Relaxed structures from a DFT study of Au on Si's site next to interstitial F in Si (Fd-3m)

They can include metastable forms and reference structures, such as a clean host or a free molecule. Learned potentials proposed many of the starting structures, and made any amorphous part.

A periodic cell (AuFSi215, charge +2), relaxed in HSE06:
217
Lattice="16.3327 0 0 0 0 16.3327 0 -16.3327 0" pbc="T T T"
Si 0.712 -15.612 0.711
Si 6.139 -15.643 0.686
Si 11.567 -15.645 0.671
Si 3.412 -12.917 0.686
Si 8.85 -12.927 0.678
Si 14.292 -12.924 0.683
Si 0.675 -10.207 0.675
Si 6.129 -10.206 0.678
Si 11.568 -10.207 0.678
Si 3.411 -7.489 0.671
Si 8.849 -7.488 0.678
Si 14.253 -7.477 0.674
Si 6.132 -4.764 0.683
Si 11.579 -4.803 0.674
Si 3.444 -2.012 0.711
Si 8.849 -2.048 0.675
Si 0.768 -4.719 0.767
Si 14.337 -1.955 0.767
Si 4.771 -14.285 2.044
Si 10.205 -14.289 2.041
Si 2.043 -11.562 2.043
Si 7.486 -11.569 2.039
Si 12.927 -11.567 2.039
Si 4.767 -8.851 2.041
Si 10.208 -8.847 2.038
Si 15.655 -8.842 2.032
Si 7.489 -6.128 2.039
Si 10.214 -3.401 2.032
Si 7.494 -0.68 2.043
Si 15.655 -14.27 2.054
Si 2.096 -6.159 2.096
Si 12.933 -6.122 2.065
Si 4.786 -3.4 2.054
Si 15.676 -3.38 2.114
Si 2.059 -0.665 2.058
Si 12.896 -0.627 2.095
Si 8.851 -15.653 3.402
Si 3.416 -15.64 3.416
Si 14.307 -15.631 3.425
Si 0.686 -12.917 3.412
Si 6.129 -12.927 3.404
Si 11.569 -12.931 3.398
Si 3.403 -10.205 3.403
Si 8.846 -10.21 3.397
Si 14.285 -10.204 3.398
Si 0.672 -7.489 3.411
Si 6.125 -7.486 3.398
Si 11.563 -7.492 3.408
Si 8.852 -4.771 3.398
Si 14.293 -4.763 3.423
Si 3.425 -4.748 3.425
Si 11.567 -2.052 3.411
Si 0.712 -2.012 3.443
Si 6.139 -2.037 3.412
Si 2.044 -14.285 4.771
Si 7.486 -14.293 4.762
Si 12.923 -14.287 4.769
Si 4.763 -11.57 4.762
Si 10.203 -11.575 4.755
Si 15.652 -11.561 4.765
Si 2.041 -8.851 4.766
Si 7.481 -8.853 4.755
Si 12.928 -8.85 4.764
Si 4.769 -6.132 4.769
Si 10.206 -6.127 4.764
Si 15.654 -6.126 4.776
Si 2.054 -3.4 4.786
Si 7.495 -3.404 4.765
Si 12.929 -3.401 4.776
Si 4.771 -0.679 4.771
Si 10.205 -0.682 4.766
Si 15.655 -0.669 4.786
Si 6.129 -15.652 6.128
Si 11.569 -15.657 6.124
Si 0.686 -15.643 6.138
Si 3.404 -12.927 6.128
Si 8.845 -12.934 6.121
Si 14.292 -12.935 6.12
Si 0.678 -10.206 6.128
Si 6.121 -10.21 6.121
Si 11.564 -10.219 6.114
Si 3.399 -7.486 6.124
Si 8.837 -7.492 6.113
Si 14.288 -7.491 6.126
Si 0.683 -4.764 6.132
Si 6.12 -4.763 6.12
Si 11.564 -4.768 6.126
Si 3.412 -2.037 6.138
Si 8.85 -2.045 6.128
Si 14.292 -2.039 6.131
Si 4.763 -14.293 7.486
Si 10.203 -14.3 7.48
Si 15.652 -14.291 7.494
Si 2.039 -11.569 7.486
Si 7.479 -11.577 7.479
Si 12.921 -11.588 7.468
Si 4.756 -8.853 7.48
Si 10.193 -8.862 7.465
Si 15.648 -8.849 7.487
Si 2.039 -6.128 7.489
Si 7.468 -6.135 7.468
Si 12.922 -6.134 7.48
Si 4.765 -3.403 7.495
Si 10.207 -3.408 7.487
Si 15.65 -3.406 7.486
Si 2.043 -0.68 7.494
Si 7.486 -0.684 7.486
Si 12.927 -0.684 7.489
Si 8.846 -15.658 8.845
Si 0.678 -12.927 8.849
Si 6.121 -12.934 8.845
Si 11.564 -12.942 8.837
Si 3.397 -10.21 8.846
Si 8.838 -10.218 8.838
Si 14.287 -10.239 8.817
Si 0.679 -7.488 8.849
Si 6.114 -7.492 8.837
Si 11.551 -7.504 8.82
Si 8.817 -4.769 8.817
Si 14.285 -4.771 8.836
Si 0.675 -2.047 8.849
Si 6.129 -2.045 8.849
Si 11.568 -2.044 8.849
Si 3.403 -15.653 8.85
Si 14.285 -15.658 8.852
Si 3.398 -4.771 8.852
Si 2.041 -14.289 10.204
Si 7.481 -14.3 10.202
Si 12.928 -14.292 10.205
Si 4.756 -11.575 10.202
Si 10.193 -11.59 10.193
Si 15.648 -11.568 10.206
Si 7.466 -8.862 10.193
Si 12.898 -8.905 10.151
Si 2.038 -8.848 10.208
Si 10.151 -6.158 10.15
Si 4.764 -6.127 10.205
Si 15.627 -6.138 10.2
Si 2.033 -3.401 10.214
Si 7.487 -3.408 10.206
Si 12.918 -3.428 10.2
Si 4.767 -0.682 10.204
Si 10.208 -0.684 10.208
Si 15.655 -0.69 10.213
Si 14.266 -7.564 11.491
Si 11.491 -4.79 11.49
Si 6.125 -15.657 11.569
Si 0.671 -15.645 11.566
Si 11.564 -15.647 11.563
Si 3.399 -12.931 11.569
Si 8.837 -12.942 11.564
Si 14.288 -12.93 11.564
Si 0.679 -10.207 11.568
Si 6.114 -10.219 11.564
Si 11.552 -10.236 11.551
Si 3.408 -7.492 11.563
Si 8.82 -7.504 11.551
Si 0.674 -4.802 11.579
Si 6.126 -4.768 11.564
Si 3.411 -2.051 11.566
Si 8.849 -2.044 11.568
Si 14.254 -2.049 11.579
Si 12.735 -6.32 12.735
Si 4.769 -14.287 12.923
Si 10.206 -14.291 12.928
Si 15.654 -14.279 12.929
Si 2.039 -11.567 12.927
Si 7.468 -11.588 12.921
Si 12.922 -11.575 12.922
Si 4.764 -8.85 12.928
Si 10.15 -8.905 12.898
Si 15.627 -8.855 12.918
Si 2.065 -6.122 12.933
Si 7.48 -6.134 12.922
Si 4.776 -3.401 12.929
Si 10.2 -3.428 12.918
Si 15.794 -3.262 12.869
Si 7.489 -0.684 12.927
Si 12.933 -0.658 12.933
Si 2.096 -0.627 12.896
F 13.672 -5.381 13.674
Si 8.852 -15.657 14.285
Si 3.425 -15.631 14.307
Si 14.293 -15.632 14.292
Si 0.684 -12.924 14.292
Si 6.12 -12.935 14.292
Si 11.564 -12.93 14.288
Si 3.398 -10.203 14.285
Si 8.817 -10.239 14.287
Si 14.285 -10.22 14.285
Si 11.491 -7.565 14.265
Si 0.674 -7.477 14.253
Si 6.126 -7.491 14.288
Si 3.424 -4.763 14.292
Si 8.836 -4.771 14.285
Si 0.768 -1.955 14.336
Si 6.132 -2.039 14.292
Si 11.579 -2.049 14.253
Au 15.219 -3.837 15.218
Si 10.207 -11.568 15.648
Si 15.65 -11.569 15.649
Si 12.918 -8.855 15.627
Si 7.487 -8.849 15.648
Si 10.2 -6.138 15.627
Si 7.486 -3.406 15.649
Si 2.054 -14.27 15.655
Si 7.495 -14.291 15.652
Si 12.929 -14.279 15.654
Si 4.765 -11.561 15.652
Si 2.033 -8.842 15.655
Si 4.776 -6.126 15.654
Si 2.115 -3.379 15.676
Si 4.786 -0.669 15.655
Si 10.214 -0.69 15.655
Si 15.676 -0.608 15.676
Si 15.793 -6.186 15.793
Si 12.869 -3.262 15.793

The perfect supercell (Si64), relaxed in HSE06:
64
Lattice="10.8884 0 0 0 0 10.8885 0 -10.8885 0" pbc="T T T"
Si 0.679 -10.209 0.682
Si 6.124 -10.209 0.682
Si 3.402 -7.487 0.682
Si 8.846 -7.487 0.682
Si 0.679 -4.765 0.682
Si 6.124 -4.765 0.682
Si 3.402 -2.043 0.682
Si 8.846 -2.043 0.682
Si 4.765 -8.846 2.041
Si 10.209 -8.846 2.041
Si 2.043 -6.124 2.041
Si 7.487 -6.124 2.041
Si 4.765 -3.402 2.041
Si 10.209 -3.402 2.041
Si 2.043 -0.679 2.041
Si 7.487 -0.679 2.041
Si 3.402 -10.209 3.404
Si 8.846 -10.209 3.404
Si 0.679 -7.487 3.404
Si 6.124 -7.487 3.404
Si 3.402 -4.765 3.404
Si 8.846 -4.765 3.404
Si 0.679 -2.043 3.404
Si 6.124 -2.043 3.404
Si 2.043 -8.846 4.763
Si 7.487 -8.846 4.763
Si 4.765 -6.124 4.763
Si 10.209 -6.124 4.763
Si 2.043 -3.402 4.763
Si 7.487 -3.402 4.763
Si 4.765 -0.679 4.763
Si 10.209 -0.679 4.763
Si 0.679 -10.209 6.126
Si 6.124 -10.209 6.126
Si 3.402 -7.487 6.126
Si 8.846 -7.487 6.126
Si 0.679 -4.765 6.126
Si 6.124 -4.765 6.126
Si 3.402 -2.043 6.126
Si 8.846 -2.043 6.126
Si 4.765 -8.846 7.485
Si 10.209 -8.846 7.485
Si 2.043 -6.124 7.485
Si 7.487 -6.124 7.485
Si 4.765 -3.402 7.485
Si 10.209 -3.402 7.485
Si 2.043 -0.679 7.485
Si 7.487 -0.679 7.485
Si 3.402 -10.209 8.848
Si 8.846 -10.209 8.848
Si 0.679 -7.487 8.848
Si 6.124 -7.487 8.848
Si 3.402 -4.765 8.848
Si 8.846 -4.765 8.848
Si 0.679 -2.043 8.848
Si 6.124 -2.043 8.848
Si 2.043 -8.846 10.207
Si 7.487 -8.846 10.207
Si 4.765 -6.124 10.207
Si 10.209 -6.124 10.207
Si 2.043 -3.402 10.207
Si 7.487 -3.402 10.207
Si 4.765 -0.679 10.207
Si 10.209 -0.679 10.207

A periodic cell (AuFSi215, charge +1, net moment 1 μB), relaxed in HSE06:
217
Lattice="16.3327 0 0 0 0 16.3327 0 -16.3327 0" pbc="T T T"
Si 0.699 -15.629 0.698
Si 6.137 -15.641 0.685
Si 11.565 -15.648 0.677
Si 3.405 -12.918 0.683
Si 8.847 -12.926 0.68
Si 14.29 -12.928 0.681
Si 0.67 -10.201 0.67
Si 6.12 -10.205 0.678
Si 11.565 -10.208 0.677
Si 3.399 -7.48 0.669
Si 8.844 -7.488 0.679
Si 14.247 -7.469 0.665
Si 6.128 -4.763 0.682
Si 11.541 -4.793 0.711
Si 0.74 -4.699 0.74
Si 3.441 -2.014 0.702
Si 8.846 -2.046 0.679
Si 14.307 -1.959 0.772
Si 4.766 -14.283 2.042
Si 10.204 -14.289 2.039
Si 15.654 -14.276 2.049
Si 2.038 -11.558 2.038
Si 7.482 -11.567 2.037
Si 12.926 -11.568 2.037
Si 4.757 -8.845 2.036
Si 10.206 -8.847 2.038
Si 15.646 -8.834 2.025
Si 7.485 -6.126 2.04
Si 7.492 -0.677 2.043
Si 2.073 -6.134 2.073
Si 12.925 -6.12 2.065
Si 4.782 -3.396 2.051
Si 10.19 -3.404 2.055
Si 15.664 -3.366 2.101
Si 2.054 -0.668 2.053
Si 12.911 -0.618 2.1
Si 8.85 -15.652 3.404
Si 3.411 -15.64 3.41
Si 14.301 -15.619 3.435
Si 0.683 -12.918 3.404
Si 6.126 -12.926 3.402
Si 11.567 -12.931 3.399
Si 3.399 -10.203 3.398
Si 8.842 -10.209 3.396
Si 14.284 -10.201 3.393
Si 0.669 -7.48 3.399
Si 6.118 -7.485 3.395
Si 11.563 -7.493 3.41
Si 8.836 -4.767 3.413
Si 14.292 -4.758 3.416
Si 3.417 -4.746 3.416
Si 0.703 -2.013 3.44
Si 6.136 -2.035 3.411
Si 11.566 -2.044 3.407
Si 2.042 -14.283 4.766
Si 7.484 -14.292 4.762
Si 12.924 -14.279 4.776
Si 4.76 -11.567 4.759
Si 10.2 -11.574 4.755
Si 15.65 -11.561 4.759
Si 7.477 -8.85 4.753
Si 12.926 -8.852 4.765
Si 2.036 -8.845 4.757
Si 4.763 -6.127 4.763
Si 10.202 -6.127 4.765
Si 15.651 -6.123 4.77
Si 2.051 -3.396 4.782
Si 7.487 -3.401 4.772
Si 12.927 -3.399 4.771
Si 4.768 -0.677 4.767
Si 10.206 -0.682 4.767
Si 15.654 -0.664 4.785
Si 6.128 -15.652 6.127
Si 11.57 -15.657 6.126
Si 0.686 -15.641 6.136
Si 3.403 -12.926 6.125
Si 8.845 -12.935 6.122
Si 14.292 -12.93 6.121
Si 0.678 -10.205 6.12
Si 6.12 -10.209 6.119
Si 11.563 -10.221 6.115
Si 3.396 -7.485 6.118
Si 8.835 -7.492 6.113
Si 14.288 -7.491 6.122
Si 0.682 -4.763 6.128
Si 6.118 -4.762 6.117
Si 11.564 -4.766 6.124
Si 3.412 -2.035 6.136
Si 8.85 -2.043 6.131
Si 14.291 -2.039 6.129
Si 4.762 -14.292 7.484
Si 10.203 -14.301 7.482
Si 15.652 -14.288 7.492
Si 2.038 -11.567 7.481
Si 7.478 -11.576 7.478
Si 12.92 -11.591 7.469
Si 4.753 -8.85 7.476
Si 10.191 -8.862 7.465
Si 15.649 -8.85 7.482
Si 2.041 -6.126 7.484
Si 7.467 -6.133 7.466
Si 12.923 -6.132 7.479
Si 4.773 -3.401 7.487
Si 10.209 -3.406 7.489
Si 15.651 -3.404 7.485
Si 2.043 -0.677 7.491
Si 7.488 -0.683 7.487
Si 12.929 -0.684 7.491
Si 3.404 -15.652 8.85
Si 8.849 -15.66 8.848
Si 0.68 -12.926 8.846
Si 6.122 -12.935 8.844
Si 11.566 -12.948 8.841
Si 3.397 -10.209 8.842
Si 8.839 -10.219 8.838
Si 14.288 -10.244 8.811
Si 0.679 -7.488 8.844
Si 6.113 -7.492 8.835
Si 11.551 -7.503 8.817
Si 3.413 -4.767 8.835
Si 8.818 -4.768 8.817
Si 14.287 -4.771 8.836
Si 0.679 -2.046 8.846
Si 6.131 -2.043 8.85
Si 14.292 -15.659 8.852
Si 11.574 -2.048 8.854
Si 12.897 -8.913 10.139
Si 2.04 -14.289 10.203
Si 7.482 -14.301 10.203
Si 12.93 -14.301 10.21
Si 4.755 -11.574 10.2
Si 10.194 -11.593 10.194
Si 15.648 -11.572 10.205
Si 7.465 -8.862 10.191
Si 2.038 -8.847 10.206
Si 10.153 -6.155 10.153
Si 4.765 -6.127 10.202
Si 15.635 -6.135 10.197
Si 2.055 -3.404 10.19
Si 7.49 -3.406 10.209
Si 12.93 -3.426 10.21
Si 4.767 -0.682 10.206
Si 10.212 -0.688 10.212
Si 15.652 -0.696 10.216
Si 14.265 -7.576 11.471
Si 0.711 -4.793 11.541
Si 11.495 -4.788 11.495
Si 6.127 -15.657 11.569
Si 11.575 -15.666 11.575
Si 0.677 -15.648 11.565
Si 3.399 -12.931 11.567
Si 8.842 -12.948 11.566
Si 14.289 -12.935 11.565
Si 0.677 -10.208 11.565
Si 6.116 -10.221 11.562
Si 11.551 -10.237 11.551
Si 3.41 -7.493 11.563
Si 8.818 -7.503 11.55
Si 6.124 -4.766 11.564
Si 14.287 -2.068 11.59
Si 3.407 -2.044 11.566
Si 8.854 -2.048 11.574
Si 12.716 -6.359 12.715
Si 4.777 -14.278 12.923
Si 10.21 -14.301 12.929
Si 15.653 -14.289 12.929
Si 2.037 -11.568 12.926
Si 7.47 -11.591 12.92
Si 12.921 -11.578 12.921
Si 4.765 -8.852 12.925
Si 10.14 -8.913 12.897
Si 15.625 -8.855 12.912
Si 2.065 -6.12 12.924
Si 7.479 -6.132 12.923
Si 4.771 -3.399 12.927
Si 10.21 -3.426 12.929
Si 15.839 -3.302 12.858
Si 7.491 -0.684 12.929
Si 12.944 -0.689 12.943
Si 2.101 -0.618 12.911
F 13.679 -5.489 13.677
Si 0.665 -7.468 14.247
Si 8.852 -15.659 14.292
Si 3.436 -15.619 14.301
Si 14.295 -15.646 14.295
Si 0.681 -12.928 14.29
Si 6.122 -12.93 14.292
Si 11.565 -12.935 14.289
Si 3.394 -10.201 14.283
Si 8.812 -10.244 14.288
Si 14.282 -10.219 14.282
Si 11.472 -7.576 14.265
Si 6.123 -7.491 14.288
Si 3.417 -4.758 14.292
Si 8.836 -4.771 14.286
Si 11.591 -2.068 14.287
Si 0.772 -1.959 14.306
Si 6.129 -2.039 14.291
Au 15.121 -3.908 15.122
Si 4.759 -11.561 15.65
Si 10.205 -11.572 15.647
Si 15.647 -11.57 15.647
Si 7.482 -8.85 15.648
Si 12.912 -8.855 15.625
Si 2.025 -8.834 15.646
Si 10.197 -6.136 15.635
Si 2.05 -14.276 15.654
Si 7.493 -14.288 15.651
Si 12.93 -14.289 15.653
Si 4.77 -6.123 15.65
Si 2.101 -3.366 15.663
Si 7.485 -3.404 15.65
Si 4.785 -0.664 15.654
Si 10.217 -0.696 15.652
Si 15.669 -0.644 15.668
Si 15.769 -6.17 15.769
Si 12.858 -3.302 15.84

A periodic cell (AuFSi215, net moment 2 μB), relaxed in HSE06:
217
Lattice="16.3327 0 0 0 0 16.3327 0 -16.3327 0" pbc="T T T"
Si 14.545 -2.291 0.432
Si 11.441 -15.519 0.617
Si 0.687 -15.67 0.676
Si 6.129 -15.651 0.681
Si 3.406 -12.932 0.68
Si 8.8 -12.879 0.682
Si 14.289 -12.928 0.687
Si 0.687 -10.212 0.679
Si 6.117 -10.195 0.678
Si 11.572 -10.208 0.681
Si 3.427 -7.505 0.672
Si 8.853 -7.484 0.68
Si 14.302 -7.494 0.674
Si 0.754 -4.832 0.65
Si 6.134 -4.766 0.679
Si 11.592 -4.766 0.676
Si 3.416 -2.048 0.674
Si 8.85 -2.035 0.687
F 13.616 -1.367 1.363
Si 4.767 -14.29 2.042
Si 15.657 -14.291 2.032
Si 2.05 -11.566 2.043
Si 12.928 -11.566 2.048
Si 15.66 -8.852 2.041
Si 4.77 -8.848 2.044
Si 10.211 -8.846 2.042
Si 2.083 -6.161 2.041
Si 7.488 -6.129 2.042
Si 12.941 -6.134 2.036
Si 15.752 -3.498 2.018
Si 4.773 -3.405 2.041
Si 10.213 -3.403 2.032
Si 2.056 -0.687 2.035
Si 7.488 -0.674 2.048
Si 10.14 -14.219 2.06
Si 7.458 -11.537 2.052
Au 12.174 -16.253 2.802
Si 3.408 -15.654 3.401
Si 8.819 -15.632 3.423
Si 0.688 -12.932 3.396
Si 6.114 -12.919 3.408
Si 11.554 -12.898 3.422
Si 3.404 -10.203 3.403
Si 8.84 -10.192 3.408
Si 14.295 -10.208 3.404
Si 0.686 -7.488 3.4
Si 6.124 -7.483 3.403
Si 11.575 -7.487 3.401
Si 3.409 -4.764 3.4
Si 8.854 -4.767 3.396
Si 14.301 -4.766 3.385
Si 0.687 -2.047 3.384
Si 6.129 -2.041 3.404
Si 14.359 -15.519 3.536
Si 11.44 -2.104 3.536
Si 2.043 -14.295 4.76
Si 7.465 -14.275 4.78
Si 12.917 -14.219 4.836
Si 4.757 -11.562 4.769
Si 15.655 -11.572 4.762
Si 10.197 -11.543 4.78
Si 2.044 -8.846 4.764
Si 7.484 -8.836 4.769
Si 12.934 -8.846 4.765
Si 4.767 -6.122 4.764
Si 10.216 -6.121 4.76
Si 15.655 -6.122 4.759
Si 2.044 -3.401 4.759
Si 7.494 -3.4 4.762
Si 12.945 -3.403 4.763
Si 4.767 -0.68 4.765
Si 10.14 -0.662 4.837
Si 15.657 -0.691 4.763
Si 0.688 -15.659 6.123
Si 6.114 -15.647 6.136
Si 3.399 -12.93 6.125
Si 8.843 -12.922 6.133
Si 0.684 -10.21 6.121
Si 6.126 -10.204 6.127
Si 11.569 -10.193 6.136
Si 3.407 -7.485 6.122
Si 8.851 -7.478 6.125
Si 14.296 -7.485 6.123
Si 0.683 -4.761 6.12
Si 6.132 -4.762 6.121
Si 11.581 -4.767 6.123
Si 3.406 -2.042 6.123
Si 14.289 -2.035 6.127
Si 11.554 -15.632 6.157
Si 14.295 -12.879 6.176
Si 8.8 -2.041 6.177
Si 4.757 -14.286 7.493
Si 10.197 -14.275 7.512
Si 15.655 -14.293 7.483
Si 2.041 -11.57 7.485
Si 7.484 -11.563 7.492
Si 12.925 -11.537 7.518
Si 4.766 -8.845 7.486
Si 10.208 -8.836 7.493
Si 15.656 -8.849 7.481
Si 2.046 -6.124 7.48
Si 7.491 -6.12 7.485
Si 12.934 -6.129 7.488
Si 4.77 -3.402 7.481
Si 10.215 -3.4 7.483
Si 15.654 -3.4 7.482
Si 2.05 -0.68 7.488
Si 7.458 -0.671 7.519
Si 12.928 -0.674 7.489
Si 14.295 -15.651 8.847
Si 0.684 -12.934 8.845
Si 3.407 -10.21 8.845
Si 0.689 -7.491 8.837
Si 6.132 -7.485 8.845
Si 3.413 -4.768 8.837
Si 8.856 -4.762 8.845
Si 14.297 -4.766 8.843
Si 0.687 -2.043 8.843
Si 11.572 -2.041 8.847
Si 3.404 -15.652 8.852
Si 8.84 -15.647 8.863
Si 6.126 -12.928 8.851
Si 11.569 -12.919 8.862
Si 8.85 -10.204 8.851
Si 14.298 -10.195 8.86
Si 11.573 -7.483 8.852
Si 6.117 -2.044 8.86
Si 2.043 -14.291 10.209
Si 7.484 -14.286 10.219
Si 12.934 -14.29 10.209
Si 4.766 -11.569 10.21
Si 10.208 -11.562 10.219
Si 15.656 -11.574 10.206
Si 2.047 -8.851 10.204
Si 7.49 -8.845 10.21
Si 12.932 -8.848 10.207
Si 4.772 -6.126 10.204
Si 10.212 -6.122 10.209
Si 15.66 -6.134 10.195
Si 2.055 -3.406 10.195
Si 7.495 -3.402 10.206
Si 12.936 -3.405 10.203
Si 4.769 -0.678 10.207
Si 10.211 -0.68 10.209
Si 15.66 -0.682 10.203
Si 0.7 -4.778 11.547
Si 0.686 -15.655 11.567
Si 6.124 -15.652 11.572
Si 11.575 -15.654 11.568
Si 3.407 -12.933 11.57
Si 8.851 -12.93 11.577
Si 14.296 -12.932 11.57
Si 0.689 -10.218 11.564
Si 6.132 -10.21 11.57
Si 11.573 -10.203 11.572
Si 3.414 -7.492 11.563
Si 8.854 -7.485 11.57
Si 14.304 -7.505 11.55
Si 6.139 -4.768 11.564
Si 11.576 -4.764 11.567
Si 3.426 -2.05 11.55
Si 8.853 -2.042 11.571
Si 14.302 -2.048 11.561
Si 4.767 -14.291 12.933
Si 10.216 -14.295 12.933
Si 15.655 -14.296 12.933
Si 2.046 -11.575 12.931
Si 7.491 -11.57 12.935
Si 12.934 -11.566 12.926
Si 4.772 -8.851 12.929
Si 15.66 -8.86 12.921
Si 10.212 -8.846 12.933
Si 12.936 -6.161 12.894
Si 2.055 -6.133 12.922
Si 7.497 -6.124 12.931
Si 4.781 -3.406 12.921
Si 10.217 -3.401 12.933
Si 15.674 -3.42 12.9
Si 2.082 -0.682 12.894
Si 7.488 -0.68 12.926
Si 12.941 -0.687 12.921
Si 14.326 -4.832 14.223
Si 0.753 -2.072 14.224
Si 3.409 -15.655 14.291
Si 8.854 -15.659 14.288
Si 14.301 -15.67 14.289
Si 0.683 -12.935 14.294
Si 6.132 -12.934 14.293
Si 11.581 -12.932 14.288
Si 3.413 -10.218 14.287
Si 8.856 -10.21 14.293
Si 14.297 -10.212 14.289
Si 0.7 -7.508 14.276
Si 6.139 -7.491 14.287
Si 11.576 -7.488 14.291
Si 3.429 -4.778 14.277
Si 8.856 -4.761 14.294
Si 6.134 -2.043 14.289
Si 11.592 -2.047 14.289
Si 2.055 -8.86 15.649
Si 12.936 -8.852 15.65
Si 15.674 -6.155 15.635
Si 4.781 -6.134 15.649
Si 12.958 -3.498 15.557
Si 2.076 -3.42 15.635
Si 4.773 -0.682 15.65
Si 15.751 -0.704 15.558
Si 2.044 -14.296 15.654
Si 7.494 -14.293 15.655
Si 12.945 -14.291 15.652
Si 4.77 -11.574 15.653
Si 10.215 -11.572 15.655
Si 15.654 -11.573 15.655
Si 7.495 -8.849 15.653
Si 10.217 -6.122 15.654
Si 7.495 -3.4 15.655
Si 10.213 -0.691 15.652
